Relaxed point defects in MnFe3Al4 (P4/mmm)

Each is one defect in a periodic cell, named by the atoms that it adds and removes. Nearby atoms may have rearranged, and its site needn't be the most stable one. Unless it was free, the lattice is the bulk crystal's, which may come from another functional.

One Mn vacancy (Al48Fe36Mn11, net moment 3.9 μB), relaxed in r2SCAN:
95
Lattice="0 -7.9495 14.8613 5.2997 0 -14.8613 0 0 29.7226" pbc="T T T"
Fe 2.65 0 -7.431
Al 3.976 -1.324 -5.579
Fe 2.652 0 -3.734
Al 3.973 -3.975 -1.879
Al 3.974 -1.326 -1.881
Mn 2.642 -2.64 0
Mn 2.612 0 0
Al 3.975 -6.626 1.885
Al 3.973 -3.975 1.879
Al 1.325 -1.324 1.885
Al 3.974 -1.326 1.881
Fe 2.648 -5.297 3.739
Fe 2.652 -2.652 3.739
Fe 0 0 3.725
Fe 2.652 0 3.734
Al 3.974 -6.624 5.574
Al 1.325 -3.976 5.582
Al 3.975 -3.974 5.582
Al 1.326 -1.325 5.574
Al 3.976 -1.324 5.579
Fe 2.65 -5.304 7.431
Fe 0 -2.648 7.428
Fe 2.65 -2.645 7.431
Fe 0 0 7.426
Fe 2.65 0 7.431
Al 1.326 -6.624 9.287
Al 3.976 -6.625 9.283
Al 1.325 -3.974 9.279
Al 3.975 -3.976 9.279
Al 1.324 -1.324 9.283
Al 3.974 -1.325 9.287
Fe 0 -5.295 11.126
Fe 2.652 -5.297 11.122
Fe 0 -2.652 11.124
Fe 2.648 -2.652 11.122
Fe 0 0 11.129
Fe 2.647 0 11.128
Al 1.325 -6.626 12.976
Al 3.974 -6.623 12.98
Al 1.327 -3.975 12.982
Al 3.973 -3.974 12.982
Al 1.326 -1.326 12.98
Al 3.975 -1.324 12.976
Mn 0 -5.334 14.861
Mn 2.642 -5.309 14.861
Mn 0 -2.654 14.861
Mn 2.658 -2.64 14.861
Mn 0 0 14.861
Mn 2.687 0 14.861
Al 1.325 -6.626 16.746
Al 3.974 -6.623 16.743
Al 1.327 -3.975 16.74
Al 3.973 -3.974 16.74
Al 1.326 -1.326 16.743
Al 3.975 -1.324 16.746
Fe 0 -5.295 18.596
Fe 2.652 -5.297 18.6
Fe 0 -2.652 18.598
Fe 2.648 -2.652 18.6
Fe 0 0 18.593
Fe 2.647 0 18.595
Al 1.326 -6.624 20.435
Al 3.976 -6.625 20.44
Al 1.325 -3.974 20.443
Al 3.975 -3.976 20.443
Al 1.324 -1.324 20.44
Al 3.974 -1.325 20.435
Fe 0 -5.301 22.29
Fe 2.65 -5.304 22.292
Fe 0 -2.648 22.294
Fe 2.65 -2.645 22.292
Fe 0 0 22.297
Al 1.324 -6.625 24.144
Al 3.974 -6.624 24.148
Al 1.325 -3.976 24.141
Al 3.975 -3.974 24.141
Al 1.326 -1.325 24.148
Fe 0 -5.298 25.986
Fe 2.648 -5.297 25.984
Fe 0 -2.655 25.987
Fe 2.652 -2.652 25.984
Fe 0 0 25.998
Al 1.326 -6.623 27.841
Al 3.975 -6.626 27.838
Al 1.327 -3.974 27.843
Al 1.325 -1.324 27.838
Mn 0 -5.295 29.723
Mn 2.658 -5.309 29.723
Mn 0 -2.616 29.723
Al 1.326 -6.623 31.604
Al 1.327 -3.974 31.602
Fe 0 -5.298 33.46
Fe 0 -2.655 33.458
Al 1.324 -6.625 35.301
Fe 0 -5.301 37.155

One Al vacancy (Al47Fe36Mn12, net moment 6.6 μB), relaxed in r2SCAN:
95
Lattice="0 -7.9495 14.8613 5.2997 0 -14.8613 0 0 29.7226" pbc="T T T"
Fe 5.298 0 -11.139
Fe 5.297 -0.001 -7.413
Al 3.97 -1.328 -5.575
Fe 5.299 0 -3.741
Al 3.975 -3.975 -1.882
Al 3.974 -1.325 -1.882
Mn 5.298 -5.299 0.002
Mn 2.65 -2.649 0.002
Mn 2.651 -0.001 0.002
Al 3.975 -6.625 1.886
Al 3.971 -3.972 1.882
Al 1.325 -1.324 1.885
Al 3.979 -1.328 1.882
Fe 2.647 -5.303 3.747
Fe 5.298 -5.3 3.722
Fe 2.649 -2.649 3.741
Fe 2.652 0 3.722
Al 4.105 -6.625 5.579
Al 3.985 -3.983 5.577
Al 1.325 -3.934 5.577
Al 3.964 -1.316 5.577
Al 1.325 -1.176 5.579
Fe 2.645 -5.3 7.423
Fe 5.297 -5.298 7.449
Fe 0 -2.651 7.428
Fe 2.65 -2.651 7.428
Fe 2.653 -0.001 7.449
Al 1.325 -6.625 9.283
Al 3.974 -6.625 9.282
Al 1.325 -3.976 9.283
Al 3.97 -3.971 9.287
Al 1.325 -1.325 9.283
Al 3.98 -1.328 9.287
Fe 2.648 -7.948 11.128
Fe 0.002 -5.301 11.128
Fe 2.648 -5.301 11.128
Fe 5.299 -5.299 11.121
Fe 0.001 -2.653 11.127
Fe 2.649 -2.653 11.127
Fe 2.651 0 11.121
Al 1.325 -6.625 12.985
Al 3.976 -6.625 12.98
Al 1.325 -3.975 12.982
Al 3.974 -3.975 12.979
Al 1.325 -1.325 12.977
Al 3.975 -1.325 12.979
Mn 2.651 -5.299 14.864
Mn 0 -2.65 14.863
Mn 2.65 -2.65 14.863
Mn 0 0 14.864
Mn 2.649 0 14.864
Mn 5.298 -0.001 14.864
Al 3.974 -6.625 16.748
Al 1.325 -3.976 16.746
Al 3.979 -3.972 16.744
Al 1.325 -1.325 16.748
Al 3.971 -1.328 16.744
Al 1.325 -6.625 16.762
Fe 2.652 -5.3 18.583
Fe 0.001 -2.65 18.602
Fe 2.649 -2.65 18.602
Al 3.845 -6.625 20.44
Al 1.325 -4.123 20.44
Al 3.964 -3.983 20.439
Al 1.325 -1.366 20.439
Al 3.985 -1.316 20.439
Fe 2.653 -5.298 22.31
Fe 0 -2.649 22.289
Fe 2.65 -2.649 22.289
Fe 0.005 0 22.284
Fe 2.645 0 22.284
Al 1.325 -6.625 24.128
Al 3.976 -6.625 24.143
Al 1.325 -3.975 24.144
Al 3.98 -3.971 24.148
Al 1.325 -1.324 24.145
Fe 2.651 -5.299 25.982
Fe 0.001 -2.647 25.988
Fe 2.649 -2.647 25.988
Al 1.325 -6.625 27.836
Al 3.974 -6.625 27.841
Al 1.325 -3.974 27.839
Al 1.325 -1.325 27.844
Mn 0 -5.3 29.726
Mn 2.649 -5.3 29.726
Mn 0 -2.649 29.724
Al 1.325 -6.625 31.609
Al 1.325 -3.974 31.609
Fe 0.003 -7.946 33.469
Fe 2.647 -7.946 33.469
Fe 0.003 -5.303 33.469
Fe 0.001 -2.649 33.463
Al 1.325 -6.625 35.301
Fe 0.005 -5.3 37.145
Fe 0.002 -7.948 40.85
